Relaxed surfaces of Cs2InBTe5 (Cc)

Miller indices refer to the conventional cell with roughly a = 13.5 Å, b = 7.8 Å, c = 14.1 Å, beta = 106.8°. A slab's termination, or an adsorbate's site, needn't be the most stable one. Unless it was free, the lattice is the bulk crystal's, which may come from another functional.

A (110) slab (4 B, 8 Cs, 4 In and 20 Te atoms), relaxed in r2SCAN+rVV10 with the first 13 atoms held:
36
Lattice="7.8769 0 0 -3.9035 13.6005 0 0 0 28.1269" pbc="T T F"
Te 3.817 6.083 11.738
Te 1.66 12.824 12.098
Te 0.461 9.267 12.314
Te 1.24 0.913 12.74
Cs 4.587 10.374 12.865
Cs 6.319 3.51 13.249
Te 2.458 3.35 13.286
Te -1.912 7.369 14.841
Cs 1.969 6.824 15.376
Cs -0.127 13.582 15.63
Te -1.158 9.673 16.199
Te 0.071 1.794 16.411
Te 3.013 10.47 16.377
Te 1.938 8.482 8.167
Cs -2.074 7.955 9.033
Cs 7.477 1.139 9.171
Te 2.631 10.782 9.538
Te 3.797 2.873 9.708
Te -1.052 11.587 9.701
Te 0.547 4.721 10.287
In 1.52 7.296 10.677
In 3.319 0.438 10.907
B 0.839 11.022 10.891
B 2.614 4.173 11.169
Te 4.705 3.608 16.872
In 5.585 6.198 17.369
B 4.925 9.92 17.55
In 3.51 12.939 17.583
B 6.745 3.115 17.842
Te 0.076 5.042 18.337
Te -2.085 11.73 18.704
Te 4.579 8.188 18.993
Cs 0.767 9.142 19.462
Te 1.49 13.47 19.454
Cs 2.464 2.26 19.607
Te 6.522 2.356 19.958

A (100) slab (4 B, 8 Cs, 4 In and 20 Te atoms), relaxed in r2SCAN+rVV10 with the first 12 atoms held:
36
Lattice="7.7369 0 0 0 14.1496 0 0 0 27.675" pbc="T T F"
Te 5.563 0.369 11.489
Te 2.174 7.444 11.489
Te 0.209 2.621 12.469
Te 7.528 9.696 12.469
Cs 4.016 3.843 12.977
Cs 3.721 10.917 12.977
Cs 0.224 6.533 14.698
Cs 7.513 13.608 14.698
Te 4.182 7.06 15.215
Te 3.555 14.134 15.215
Te 6.515 3.264 16.134
Te 1.222 10.339 16.134
Cs 3.538 1.731 8.507
Cs 4.199 8.806 8.507
Te 7.422 2.108 8.702
Te 0.315 9.183 8.702
Te 2.629 5.418 9.638
Te 5.108 12.493 9.638
In 0.072 4.391 10.23
In 7.664 11.466 10.23
B 7.581 1.087 10.77
B 0.156 8.162 10.77
Te 6.26 6.584 10.875
Te 1.477 13.659 10.875
In 4.009 2.198 16.831
In 3.728 9.273 16.831
Te 2.361 4.393 17.109
Te 5.376 11.468 17.109
B 3.995 5.972 17.257
B 3.742 13.046 17.257
Te 5.974 5.209 18.05
Te 1.763 12.284 18.05
Te 4.165 0.396 18.972
Te 3.572 7.471 18.972
Cs 0.309 1.66 19.185
Cs 7.428 8.734 19.185

A (11-2) slab (6 B, 12 Cs, 6 In and 30 Te atoms), relaxed in r2SCAN+rVV10 with the first 25 atoms held:
54
Lattice="7.8769 0 0 -3.626 17.531 0 0 0 31.9704" pbc="T T F"
Te 5.039 2.66 12.766
Te 3.013 15.981 13.043
Te 3.817 9.604 13.35
Te 0.579 7.567 13.461
Te -1.158 15.327 13.532
Te 1.486 1.073 13.629
B -2.954 16.514 14.225
B 2.636 7.933 14.445
Te -1.912 12.795 14.395
Te 3.871 6.02 14.488
Cs 1.969 12.846 15.158
Cs -0.301 4.246 15.354
Cs 4.413 0.058 15.988
Cs -1.558 9.075 16.286
Te 2.458 8.998 16.432
Te -3.339 16.45 16.469
In -2.322 13.928 16.94
In 3.318 5.29 17.091
Te 1.24 6.996 17.925
Te 2.839 2.786 18.202
Te 0.017 13.94 18.509
Te 4.656 11.903 18.621
Te 6.545 2.132 18.692
Te 5.563 5.409 18.789
B 4.749 3.319 19.384
Te -0.206 5.344 8.254
Te 2.565 11.149 8.253
Te 1.495 14.436 8.687
Te 1.984 8.533 9.089
Te 7.537 1.601 9.268
B -0.762 3.716 9.483
B 1.36 12.477 9.474
Cs 5.884 8.572 9.962
Cs 3.523 0.011 10.258
Cs 4.658 13.471 10.705
Cs 2.288 4.886 11.133
Te 6.225 4.691 11.205
Te 0.324 11.934 11.301
In 1.569 9.467 11.696
In 7.111 0.963 11.961
Te 0.15 10.398 19.563
B -1.156 12.259 19.607
Te 2.108 17.165 19.567
Cs -1.968 16.917 20.16
Cs 3.71 8.543 20.458
Cs 0.607 4.353 21.317
Te 4.495 3.305 21.645
Te -1.363 13.119 21.687
Cs 2.482 13.399 21.69
In 4.798 0.62 22.043
In -0.309 9.373 22.084
Te 5.473 10.948 23.052
Te 1.201 7.56 23.192
Te 0.262 16.201 23.487

A (10-1) slab (4 B, 8 Cs, 4 In and 20 Te atoms), relaxed in r2SCAN+rVV10 with the first 12 atoms held:
36
Lattice="7.7369 0 0 0 16.2955 0 0 0 26.5694" pbc="T T F"
In 3.755 4.666 11.777
In 0.113 12.813 11.777
Te 4.182 2.05 12.618
Te 7.423 10.197 12.618
Cs 0.224 1.32 12.728
Cs 3.645 9.468 12.728
Cs 7.59 6.474 13.841
Cs 4.016 14.622 13.841
Te 3.659 5.334 14.512
Te 0.209 13.482 14.512
B 4.033 3.051 14.693
B 7.572 11.199 14.693
Cs 3.925 2.409 8.575
Cs 7.681 10.556 8.575
Te 7.695 1.419 8.786
Te 3.911 9.567 8.786
B 3.695 7.598 9.564
B 0.174 15.746 9.564
Te 1.591 7.318 10.006
Te 2.277 15.466 10.006
Te 5.304 6.236 10.063
Te 6.301 14.383 10.063
Te 1.23 4.619 10.541
Te 2.639 12.766 10.541
Te 6.038 3.256 15.693
Te 5.567 11.404 15.693
Te 2.428 2.173 16.031
Te 1.441 10.32 16.031
Te 6.521 0.6 16.293
Te 5.085 8.748 16.293
In 3.905 0.186 17.183
In 7.701 8.334 17.183
Te 0.414 5.987 18.248
Te 3.454 14.134 18.248
Cs 4.213 5.425 18.355
Cs 7.393 13.573 18.355

A (11-1) slab (4 B, 8 Cs, 4 In and 20 Te atoms), relaxed in r2SCAN+rVV10 with the first 18 atoms held:
36
Lattice="7.8769 0 0 0.1737 14.168 0 0 0 27.7677" pbc="T T F"
In 3.318 3.481 11.569
Te 2.839 0.744 11.692
Te 5.965 11.453 11.792
Te 6.719 14.125 11.91
Cs 6.319 7.299 12.198
Te 2.458 7.175 12.305
Cs 1.969 11.223 12.52
B 4.749 0.811 12.987
Te 1.24 4.766 12.967
Te 5.563 2.974 13.193
In 5.555 11.581 14.574
Cs 0.613 1.17 15.021
Te 4.538 14.102 15.054
Te 4.656 9.083 15.402
Te 7.948 7.268 15.795
Cs 3.776 5.301 15.956
Te 7.894 11.021 16.04
B 6.713 9.066 16.451
Te 0.651 12.218 8.388
Cs 4.523 12.762 8.624
In 1.28 9.706 8.766
Te 0.581 7.08 8.954
Te 3.717 5.05 9.335
Cs 7.512 3.324 9.726
Te 3.797 8.863 9.683
B 2.602 6.918 10.047
Te 7.035 2.913 17.993
In 7.374 5.73 18.062
Te 1.683 13.414 18.168
Cs 2.503 9.472 18.525
Te 6.533 9.387 18.683
Cs 5.8 13.409 18.65
B 1.174 3.15 18.778
Te 2.667 1.625 18.952
Te 5.311 7.019 19.417
Te 1.86 5.107 19.451

A (101) slab (6 B, 12 Cs, 6 In and 30 Te atoms), relaxed in r2SCAN+rVV10 with the first 18 atoms held:
54
Lattice="7.7369 0 0 0 22.6169 0 0 0 27.2538" pbc="T T F"
In 7.624 2.063 12.262
Te 5.09 3.291 12.313
In 3.982 13.372 12.262
Te 6.515 14.6 12.313
Cs 3.645 6.79 13.021
Te 4.078 10.66 13.018
Cs 0.224 18.099 13.021
Te 7.528 21.968 13.018
Te 7.423 6.924 13.746
Te 4.182 18.232 13.746
Te 1.485 3.603 13.902
Te 2.383 14.912 13.902
Cs 3.721 0.058 14.136
Cs 0.147 11.367 14.136
B 7.572 4.882 14.814
B 4.033 16.19 14.814
Te 5.563 3.86 14.992
Te 6.042 15.168 14.992
Te 1.224 8.811 8.19
Te 2.645 20.119 8.19
In 3.587 7.428 8.683
In 0.281 18.736 8.683
Cs 4.13 1.059 8.971
Te 3.605 4.812 8.99
Cs 7.475 12.367 8.971
Te 0.263 16.121 8.99
Te 0.285 1.194 9.661
Te 3.583 12.503 9.661
Te 5.385 9.133 9.864
Te 6.22 20.442 9.864
Cs 7.509 5.537 9.974
Cs 4.096 16.845 9.974
B 3.747 10.459 10.726
B 0.122 21.768 10.726
Te 1.72 9.446 10.864
Te 2.148 20.754 10.864
In 0.109 7.861 16.312
In 3.76 19.169 16.312
Te 2.699 8.943 16.446
Te 1.169 20.251 16.446
Cs 0.101 1.466 17.062
Te 0.107 5.198 17.124
Cs 3.768 12.774 17.062
Te 3.761 16.507 17.124
Te 6.324 9.879 17.435
Te 5.282 21.188 17.435
Cs 3.919 5.586 18.108
Cs 7.686 16.894 18.108
B 0.242 11.027 18.294
B 3.626 22.336 18.294
Te 3.846 1.777 18.656
Te 0.022 13.086 18.656
Te 2.104 9.988 18.935
Te 1.764 21.296 18.935

A (31-2) slab (6 B, 12 Cs, 6 In and 30 Te atoms), relaxed in r2SCAN+rVV10 with the first 18 atoms held:
54
Lattice="13.4821 0 0 -2.1185 14.0098 0 0 0 26.5679" pbc="T T F"
Te 10.8 2.268 11.962
Cs 1.835 13.417 12.295
Te 8.512 13.541 12.411
Cs 10.02 6.347 12.513
B 10.714 13.033 12.492
B 5.316 5.98 12.653
Te 3.647 7.53 12.679
Te 4.411 3.852 12.846
Te 10.453 10.796 13.05
Te 0.523 0.092 14.127
In 12.493 2.4 14.208
Te 4.923 12.15 14.213
In 4.888 9.372 14.319
Cs 7.746 1.991 14.462
Te -0.219 5.054 14.519
Te 6.573 5.901 14.531
Te 7.556 8.501 14.543
Cs 0.2 8.953 14.606
Te 4.444 0.177 8.124
Te 3.91 2.902 8.283
Cs 10.392 0.274 8.618
Cs 3.556 8.125 8.817
Te 4.904 11.857 8.821
Te 10.563 8.698 8.881
Te 11.54 4.981 9.206
B 4.156 13.827 9.189
B 11.85 7.066 9.449
In 5.68 3.451 10.363
Te -1.798 13.347 10.414
Te 7.285 1.178 10.532
In 11.778 10.586 10.535
Te 6.513 6.092 10.67
Te 0.16 7.153 10.672
Te 0.953 9.858 10.902
Cs 1.087 3.175 11.007
Cs 7.255 9.945 11.034
Te 3.812 1.045 15.876
Cs 8.364 12.391 16.045
Te 1.709 12.293 16.247
B 3.93 11.91 16.302
Cs 3.174 5.161 16.37
B 12.001 4.772 16.456
Te 10.356 6.346 16.459
Te 11.094 2.632 16.608
Te 3.753 9.669 16.866
In 5.863 1.469 17.746
Te 5.014 13.072 17.929
In 11.559 8.289 17.971
Cs 0.721 0.079 18.093
Te 6.453 3.963 18.234
Te -0.286 4.709 18.347
Cs 7.235 7.789 18.349
Te 0.631 7.331 18.462
Te 10.337 10.528 18.644
